Relaxed point defects in WC (P-6m2)

Each is one defect in a periodic cell, named by the atoms that it adds and removes. Nearby atoms may have rearranged, and its site needn't be the most stable one. Unless it was free, the lattice is the bulk crystal's, which may come from another functional.

Au in place of one W atom (AuC32W31), relaxed in r2SCAN:
64
Lattice="-7.2811 2.5223 -5.6716 1.4562 7.5668 -5.6716 7.2811 -2.5223 -5.6716" pbc="T T T"
C 4.363 4.208 -12.755
C 0.013 6.734 -12.77
C 2.902 6.735 -12.772
C 1.463 4.206 -12.741
W -1.441 2.535 -11.343
W 1.441 2.535 -11.343
W -2.908 5.047 -11.343
W 0.006 5.048 -11.343
W 2.906 5.05 -11.343
W 5.819 5.024 -11.343
W -4.35 7.574 -11.343
W -1.45 7.571 -11.343
C 2.907 1.679 -9.934
C -0.001 1.814 -9.854
C 7.161 4.135 -9.853
C -1.463 4.207 -9.931
C 1.463 4.206 -9.946
C 4.363 4.208 -9.931
C -2.913 6.719 -9.931
C 0.013 6.734 -9.916
C 2.902 6.735 -9.914
C -4.255 9.181 -9.854
W -0.001 0 -8.524
W 2.912 0.006 -8.506
W 5.822 0.003 -8.51
W -1.459 2.525 -8.505
W 1.461 2.519 -8.506
W 4.367 2.521 -8.506
W 7.279 2.523 -8.505
W -2.914 5.044 -8.509
W -0.002 5.045 -8.509
W 2.914 5.041 -8.51
W 5.824 5.042 -8.505
W -4.368 7.563 -8.505
W -1.457 7.565 -8.509
C 7.28 -0.709 -7.161
C -0.12 6.657 -7.162
C 3.026 6.659 -7.161
C 4.371 -0.843 -7.078
C -2.908 1.686 -7.069
C 0.003 1.668 -7.1
C 2.912 1.681 -7.076
C 5.818 1.685 -7.084
C -4.374 4.201 -7.081
C -1.456 4.197 -7.084
C 1.455 4.207 -7.078
C 4.368 4.196 -7.084
W 0.001 0.001 -5.672
W 2.913 0.003 -5.672
Au -7.275 2.526 -5.672
W -4.365 2.503 -5.672
W -1.455 2.514 -5.672
W 1.459 2.521 -5.672
W -2.915 5.043 -5.672
W -0.021 5.049 -5.672
C 4.371 -0.843 -4.265
C -2.908 1.686 -4.274
C 2.912 1.681 -4.267
C -1.456 4.197 -4.259
C 1.455 4.207 -4.265
C 0.003 1.668 -4.243
W -0.001 0 -2.819
W 2.912 0.006 -2.838
W 1.461 2.519 -2.838
